Relaxed structures: I4mm Pb2ZrTiO6(110) [perovskite (100)] on R-3m NaHoS2(10-14)

2 cells of Pb2ZrTiO6(110) on 2 of NaHoS2(10-14), with [1-10] along [1-210]; the film is strained by −2.1% and −3.8% in the plane and +2.9% along its normal. The learned potential PET-MAD placed the film on the substrate, for up to three pairs of terminations. DFT then relaxed up to 6 Å on each side of the interface, with the rest of the substrate held and the rest of the film rigid, and the same atoms of each slab alone.

The interface (14 Ho, 14 Na, 60 O, 20 Pb, 28 S, 10 Ti and 10 Zr atoms), relaxed in r2SCAN+rVV10:
156
Lattice="7.8649 0 0 0 7.9703 0 0 0 51.2" pbc="T T F"
S 1.969 6.377 6.626
S 5.901 6.377 6.626
S 1.967 2.114 6.833
S 5.899 2.114 6.833
Na 0.003 4.295 6.754
Na 3.935 4.295 6.754
Ho 0.002 0.184 6.918
Ho 3.934 0.184 6.918
S 0 0.345 9.563
S 3.933 0.345 9.563
Ho 1.966 2.267 9.565
Ho 5.899 2.267 9.565
Na 1.965 6.213 9.554
Na 5.897 6.213 9.554
S 3.931 4.143 9.655
S 7.864 4.143 9.655
S 1.966 2.31 12.328
S 5.899 2.31 12.328
Na 0 0.209 12.404
Na 3.932 0.209 12.404
Ho 0 4.194 12.404
Ho 3.932 4.194 12.404
S 1.966 6.079 12.479
S 5.899 6.079 12.479
S 0 4.25 15.127
S 3.932 4.25 15.127
Na 1.966 2.15 15.202
Na 5.899 2.15 15.202
Ho 1.966 6.135 15.202
Ho 5.899 6.135 15.202
S 0 0.049 15.278
S 3.933 0.049 15.278
S 1.966 6.191 17.926
S 5.899 6.191 17.926
Ho 0 0.105 18.001
Ho 3.932 0.105 18.001
Na 0 4.09 18.001
Na 3.932 4.09 18.001
S 1.966 1.989 18.076
S 5.899 1.989 18.076
S 0.001 0.152 20.703
S 3.931 0.154 20.71
Na 5.898 5.969 20.733
Ho 1.964 2.071 20.766
Ho 5.9 2.066 20.801
Na 1.966 5.975 20.777
S 0.002 3.884 21.044
S 3.929 3.883 21.06
S 1.944 1.96 23.469
S 5.92 1.98 23.521
S 5.914 5.798 23.468
S 1.943 5.791 23.559
Na 3.94 7.859 23.599
Na 7.859 7.854 23.555
Ho 3.939 3.909 24.031
Ho 7.856 3.909 24.042
O 3.982 2.446 25.85
O 1.484 3.884 25.859
O 6.345 3.858 25.864
O 3.868 5.339 25.884
O 5.482 0.017 26.044
Zr 1.991 1.844 26.028
Ti 5.898 1.871 26.047
Ti 1.969 5.96 25.986
Zr 5.868 5.998 25.988
O 7.784 1.585 26.076
O 0.06 6.148 26.098
O 2.341 7.768 26.079
Pb 0.013 4 27.811
O 5.774 1.935 27.967
Pb 3.944 3.975 27.988
O 2.022 5.718 27.972
O 2.047 1.893 28.09
O 5.811 5.79 28.084
Pb 0.022 7.961 28.111
Pb 3.954 7.916 28.204
O 6.126 7.793 29.997
O 1.681 7.897 29.995
O 3.865 1.531 30.146
O 0.064 2.036 30.068
Ti 1.982 1.963 30.098
Zr 5.909 1.979 30.099
O 2.226 3.786 30.149
O 5.576 3.942 30.115
O 7.782 5.573 30.105
Zr 1.963 5.898 30.084
Ti 5.909 5.908 30.089
O 3.983 6.112 30.147
Pb 0.09 0.159 32.12
O 1.911 1.746 32.098
Pb 4.022 4.144 32.12
O 5.844 5.731 32.098
Pb 4.019 0.161 32.168
O 5.846 1.744 32.196
Pb 0.087 4.146 32.168
O 1.914 5.729 32.196
O 3.97 1.687 34.216
O 7.773 1.726 34.22
Zr 1.973 1.948 34.216
Ti 5.915 1.946 34.217
O 5.796 3.756 34.214
O 1.891 3.893 34.217
O 0.038 5.672 34.216
O 3.84 5.711 34.22
Ti 1.982 5.931 34.217
Zr 5.905 5.933 34.216
O 1.864 7.741 34.214
O 5.824 7.878 34.217
O 5.844 1.746 36.234
O 1.911 5.731 36.234
Pb 0.087 0.161 36.304
Pb 4.022 0.159 36.256
O 1.914 1.744 36.332
Pb 0.09 4.144 36.256
Pb 4.019 4.146 36.304
O 5.846 5.729 36.332
O 1.864 3.756 38.349
O 5.796 7.741 38.349
O 0.038 1.687 38.352
O 3.84 1.726 38.356
Ti 1.982 1.946 38.352
Zr 5.905 1.948 38.352
O 5.824 3.893 38.353
O 3.97 5.672 38.352
O 7.773 5.711 38.356
Zr 1.973 5.933 38.352
Ti 5.915 5.931 38.352
O 1.891 7.878 38.353
Pb 4.086 0.015 40.394
Pb 0.068 0.085 40.356
O 1.802 1.863 40.368
Pb 0.154 4 40.394
Pb 4.001 4.07 40.356
O 5.735 5.848 40.368
O 5.92 1.632 40.471
O 1.988 5.617 40.471
O 6.298 3.743 42.323
O 2.365 7.728 42.323
O 3.971 2.261 42.362
O 0.038 6.247 42.362
Zr 2.003 1.913 42.467
Ti 5.94 1.953 42.512
Ti 2.008 5.939 42.512
Zr 5.935 5.899 42.467
O 7.788 1.336 42.599
O 1.443 3.875 42.623
O 3.855 5.322 42.599
O 5.375 7.86 42.623
O 5.609 1.992 44.392
O 1.677 5.977 44.392
O 2.103 1.402 44.481
Pb 4.228 3.95 44.502
O 6.036 5.388 44.481
Pb 0.296 7.936 44.502
Pb 4.122 0.19 44.562
Pb 0.189 4.175 44.562

The strained slab of I4mm Pb2ZrTiO6(110) [perovskite (100)] alone (60 O, 20 Pb, 10 Ti and 10 Zr atoms), relaxed in r2SCAN+rVV10:
100
Lattice="7.8649 0 0 0 7.9703 0 0 0 32" pbc="T T F"
O 4.036 1.904 6.515
O 3.809 5.853 6.537
O 5.973 3.816 6.933
O 1.858 3.948 6.899
O 1.901 7.804 6.937
O 5.942 7.939 6.925
Zr 2.079 1.902 6.972
O 7.812 1.875 7.032
O 0.028 5.89 6.998
Ti 2.043 5.882 7.048
Zr 5.773 5.89 6.972
Ti 5.79 1.895 7.059
Pb 7.859 3.903 8.455
Pb 7.861 7.884 8.473
O 5.659 1.876 8.9
O 2.129 5.846 8.886
O 2.169 1.891 8.962
O 5.721 5.864 8.964
Pb 3.94 3.944 9.126
Pb 3.913 7.905 9.187
Ti 1.965 1.937 11.008
Zr 5.952 1.946 11.015
O 0.085 2.079 11.028
O 2.274 3.795 11
O 5.534 3.922 10.977
O 7.76 5.55 11.037
Zr 1.909 5.931 11.012
Ti 5.917 5.939 11.014
O 3.963 6.08 11.044
O 6.073 7.783 10.99
O 1.74 7.919 10.952
O 3.879 1.543 11.065
Pb 0.088 0.162 13.025
O 1.909 1.749 13.003
Pb 4.02 4.147 13.025
O 5.842 5.734 13.003
Pb 4.018 0.165 13.073
O 5.845 1.747 13.101
Pb 0.085 4.15 13.073
O 1.912 5.732 13.101
O 3.969 1.69 15.121
O 7.771 1.729 15.125
Ti 5.913 1.95 15.122
Zr 1.971 1.951 15.122
O 5.794 3.759 15.119
O 1.889 3.896 15.122
O 0.036 5.675 15.121
O 3.838 5.714 15.125
Ti 1.98 5.935 15.122
Zr 5.903 5.936 15.122
O 1.862 7.745 15.119
O 5.822 7.881 15.122
O 5.842 1.749 17.139
O 1.909 5.734 17.139
Pb 0.085 0.165 17.209
Pb 4.02 0.162 17.161
O 1.912 1.747 17.237
Pb 0.088 4.147 17.161
Pb 4.018 4.15 17.209
O 5.845 5.732 17.237
O 0.036 1.69 19.257
O 3.838 1.729 19.261
Ti 1.98 1.95 19.258
Zr 5.903 1.951 19.258
O 1.862 3.759 19.255
O 5.822 3.896 19.258
O 3.969 5.675 19.257
O 7.771 5.714 19.261
Zr 1.971 5.936 19.258
Ti 5.913 5.935 19.258
O 5.794 7.745 19.255
O 1.889 7.881 19.258
Pb 4.084 0.018 21.299
Pb 0.067 0.088 21.261
O 1.801 1.866 21.273
Pb 0.152 4.003 21.299
Pb 3.999 4.073 21.261
O 5.733 5.851 21.273
O 5.918 1.635 21.377
O 1.986 5.62 21.377
O 6.296 3.746 23.228
O 2.363 7.731 23.228
O 3.969 2.265 23.267
O 0.036 6.25 23.267
Zr 2.001 1.917 23.372
Ti 5.938 1.956 23.418
Ti 2.006 5.942 23.418
Zr 5.933 5.902 23.372
O 7.786 1.34 23.505
O 1.441 3.878 23.528
O 3.853 5.325 23.505
O 5.373 7.863 23.528
O 5.607 1.995 25.297
O 1.675 5.98 25.297
O 2.102 1.406 25.387
Pb 4.226 3.954 25.407
O 6.034 5.391 25.387
Pb 0.294 7.939 25.407
Pb 4.12 0.193 25.467
Pb 0.187 4.178 25.467

The interface (14 Ho, 14 Na, 60 O, 20 Pb, 28 S, 10 Ti and 10 Zr atoms), relaxed in r2SCAN+rVV10:
156
Lattice="7.8649 0 0 0 7.9703 0 0 0 51.84" pbc="T T F"
S 1.969 6.377 6.756
S 5.901 6.377 6.756
Na 0.003 4.295 6.884
Na 3.935 4.295 6.884
Ho 0.002 0.184 7.048
Ho 3.934 0.184 7.048
S 1.967 2.114 6.963
S 5.899 2.114 6.963
S 0 0.345 9.693
S 3.933 0.345 9.693
Ho 1.966 2.267 9.695
Ho 5.899 2.267 9.695
Na 1.965 6.213 9.684
Na 5.897 6.213 9.684
S 3.931 4.143 9.785
S 7.864 4.143 9.785
Na 0 0.209 12.534
Na 3.932 0.209 12.534
S 1.966 2.31 12.459
S 5.899 2.31 12.459
Ho 0 4.194 12.534
Ho 3.932 4.194 12.534
S 1.966 6.079 12.609
S 5.899 6.079 12.609
Na 1.966 2.15 15.332
Na 5.899 2.15 15.332
S 0 4.25 15.257
S 3.932 4.25 15.257
Ho 1.966 6.135 15.332
Ho 5.899 6.135 15.332
S 0 0.049 15.408
S 3.933 0.049 15.408
Ho 0 0.105 18.131
Ho 3.932 0.105 18.131
Na 0 4.09 18.131
Na 3.932 4.09 18.131
S 1.966 6.191 18.056
S 5.899 6.191 18.056
S 1.966 1.989 18.206
S 5.899 1.989 18.206
S 3.933 0.169 20.856
S 7.863 0.172 20.862
Ho 1.97 2.063 20.91
Ho 5.894 2.066 20.911
Na 1.968 6.016 20.914
Na 5.896 6.014 20.917
S 0.001 3.909 21.041
S 3.928 3.916 21.087
S 1.983 2.065 23.653
S 5.872 2.083 23.651
S 5.892 5.843 23.747
S 1.959 5.866 23.741
Na 3.94 7.933 23.817
Na 7.847 7.932 23.839
Ho 0 3.967 23.858
Ho 3.906 4.007 23.938
O 0.057 3.634 26.014
O 3.707 4.01 26.187
O 7.601 0 26.403
Pb 6.145 2.027 26.504
Pb 1.847 2.15 26.51
Pb 2.097 6.047 26.513
Pb 5.975 6.183 26.498
O 3.992 7.686 26.523
O 5.981 3.986 28.328
Ti 3.955 0.002 28.366
O 7.71 2.016 28.426
O 1.877 3.73 28.412
Zr 3.963 3.978 28.378
O 0.105 5.835 28.434
O 4.034 1.873 28.501
Zr 0.018 7.965 28.494
O 2.03 0.012 28.562
O 3.753 5.951 28.599
Ti 0 3.992 28.652
O 5.818 7.734 28.667
O 7.793 3.855 30.478
Pb 2.11 6.18 30.507
O 3.875 7.859 30.538
Pb 2.167 2.103 30.559
Pb 5.873 2.092 30.561
O 3.915 3.793 30.554
Pb 5.927 6.211 30.581
O 7.81 7.829 30.613
Ti 0.019 0.024 32.6
Zr 3.942 0.025 32.6
O 7.766 1.834 32.597
O 3.861 1.97 32.601
O 2.007 3.75 32.599
O 5.81 3.789 32.604
Zr 0.01 4.01 32.6
Ti 3.952 4.009 32.6
O 3.833 5.819 32.597
O 7.793 5.955 32.601
O 5.94 7.735 32.599
O 1.877 7.774 32.604
Pb 2.059 2.222 34.64
O 3.881 3.809 34.617
Pb 5.992 6.207 34.64
O 7.813 7.794 34.617
Pb 5.989 2.224 34.688
O 7.816 3.807 34.716
Pb 2.056 6.209 34.688
O 3.883 7.792 34.716
Zr 0.01 0.025 36.736
Ti 3.952 0.024 36.736
O 3.833 1.834 36.733
O 7.793 1.97 36.737
O 5.94 3.75 36.735
O 1.877 3.789 36.74
Ti 0.019 4.009 36.736
Zr 3.942 4.01 36.736
O 7.766 5.819 36.733
O 3.861 5.955 36.737
O 2.007 7.735 36.735
O 5.81 7.774 36.74
Pb 2.056 2.224 38.824
Pb 5.992 2.222 38.776
O 7.813 3.809 38.753
Pb 2.059 6.207 38.776
Pb 5.989 6.209 38.824
O 3.881 7.794 38.753
O 3.883 3.807 38.852
O 7.816 7.792 38.852
Ti 0.013 0.047 40.838
Zr 3.956 0.041 40.827
O 7.528 1.875 40.832
O 2.019 3.564 40.828
Zr 0.023 4.026 40.827
Ti 3.945 4.032 40.838
O 3.596 5.86 40.832
O 5.951 7.55 40.828
O 1.881 0.2 40.864
O 4.195 2.014 40.914
O 5.813 4.185 40.864
O 0.262 5.999 40.914
O 0.041 3.878 42.932
O 3.833 3.973 42.891
O 3.974 7.864 42.932
O 7.765 7.958 42.891
Pb 2.061 2.085 43.029
Pb 5.994 6.07 43.029
Pb 5.958 2.058 43.065
Pb 2.026 6.043 43.065
Ti 3.965 -0.001 44.771
O 3.949 1.905 44.836
Ti 0.032 3.985 44.771
O 0.016 5.89 44.836
Zr 0.02 0.026 44.883
O 7.832 2.042 44.93
Zr 3.952 4.011 44.883
O 3.9 6.027 44.93
O 5.984 3.962 44.976
O 2.051 7.947 44.976
O 1.891 3.919 45.061
O 5.824 7.904 45.061

The strained slab of I4mm Pb2ZrTiO6(110) [perovskite (100)] alone (60 O, 20 Pb, 10 Ti and 10 Zr atoms), relaxed in r2SCAN+rVV10:
100
Lattice="7.8649 0 0 0 7.9703 0 0 0 32" pbc="T T F"
O 7.444 0.085 6.707
Pb 6.197 2.062 6.737
Pb 2.055 2.276 6.705
O 3.511 4.07 6.707
Pb 2.264 6.045 6.737
Pb 5.988 6.261 6.705
O 0.164 3.619 6.818
O 4.096 7.604 6.818
O 2.049 0.314 8.588
O 4.367 1.843 8.599
O 5.982 4.299 8.587
O 0.434 5.828 8.599
Ti 0.05 3.982 8.664
Zr 3.988 3.964 8.716
Zr 0.055 7.95 8.717
Ti 3.982 7.967 8.663
O 7.347 1.953 8.769
O 1.914 3.358 8.807
O 3.415 5.938 8.769
O 5.846 7.343 8.807
O 7.828 3.797 10.719
O 3.896 7.782 10.719
Pb 6.043 2.071 10.815
O 3.847 3.87 10.828
Pb 2.111 6.057 10.815
O 7.779 7.855 10.828
Pb 2.031 2.138 10.857
Pb 5.963 6.123 10.857
Ti 0.017 0.028 12.843
Zr 3.94 0.029 12.843
O 7.764 1.837 12.84
O 3.859 1.974 12.844
O 2.005 3.753 12.842
O 5.808 3.792 12.847
Zr 0.008 4.014 12.843
Ti 3.95 4.013 12.843
O 3.831 5.822 12.84
O 7.791 5.959 12.844
O 5.938 7.738 12.842
O 1.876 7.777 12.847
Pb 2.057 2.225 14.883
Pb 5.987 2.228 14.931
O 3.879 3.812 14.86
Pb 2.054 6.213 14.931
Pb 5.99 6.211 14.883
O 7.811 7.798 14.86
O 7.814 3.81 14.959
O 3.881 7.795 14.959
Zr 0.008 0.029 16.979
Ti 3.95 0.028 16.979
O 3.831 1.837 16.976
O 7.791 1.974 16.98
O 1.876 3.792 16.983
O 5.938 3.753 16.978
Ti 0.017 4.013 16.979
Zr 3.94 4.014 16.979
O 7.764 5.822 16.976
O 3.859 5.959 16.98
O 2.005 7.738 16.978
O 5.808 7.777 16.983
Pb 5.99 2.225 19.018
O 7.811 3.812 18.996
Pb 2.057 6.211 19.018
O 3.879 7.798 18.996
Pb 2.054 2.228 19.067
O 3.881 3.81 19.095
Pb 5.987 6.213 19.067
O 7.814 7.795 19.095
Zr 3.954 0.044 21.07
Ti 0.011 0.05 21.081
O 1.879 0.203 21.107
O 7.526 1.879 21.075
O 2.017 3.568 21.071
Zr 0.021 4.029 21.07
Ti 3.943 4.035 21.081
O 5.811 4.188 21.107
O 3.594 5.864 21.075
O 5.949 7.553 21.071
O 4.193 2.018 21.157
O 0.261 6.003 21.157
O 3.831 3.976 23.134
O 7.763 7.961 23.134
O 0.04 3.882 23.175
O 3.972 7.867 23.175
Pb 2.059 2.088 23.272
Pb 5.957 2.062 23.308
Pb 2.024 6.047 23.308
Pb 5.992 6.073 23.272
Ti 3.963 0.003 25.014
Ti 0.03 3.988 25.014
Zr 0.018 0.029 25.126
O 3.947 1.908 25.079
Zr 3.95 4.014 25.126
O 0.014 5.893 25.079
O 7.83 2.046 25.173
O 5.982 3.966 25.219
O 3.898 6.031 25.173
O 2.049 7.951 25.219
O 1.889 3.922 25.304
O 5.822 7.908 25.304
